Relaxed surfaces of CrIn2Te4 (P-3m1)

Miller indices refer to the conventional cell with roughly a = 4.3 Å, c = 14.3 Å. A slab's termination, or an adsorbate's site, needn't be the most stable one. Unless it was free, the lattice is the bulk crystal's, which may come from another functional.

A (0001) slab (CrIn2Te4, net moment 4 μB), relaxed in r2SCAN+rVV10:
7
Lattice="4.3014 0 0 -2.1507 3.7251 0 0 0 25.3933" pbc="T T F"
Te 2.151 1.242 7.175
In 0 2.483 8.549
Te 0 2.483 11.312
Cr 0 0 12.697
Te 2.151 1.242 14.082
In 2.151 1.242 16.844
Te 0 2.483 18.218
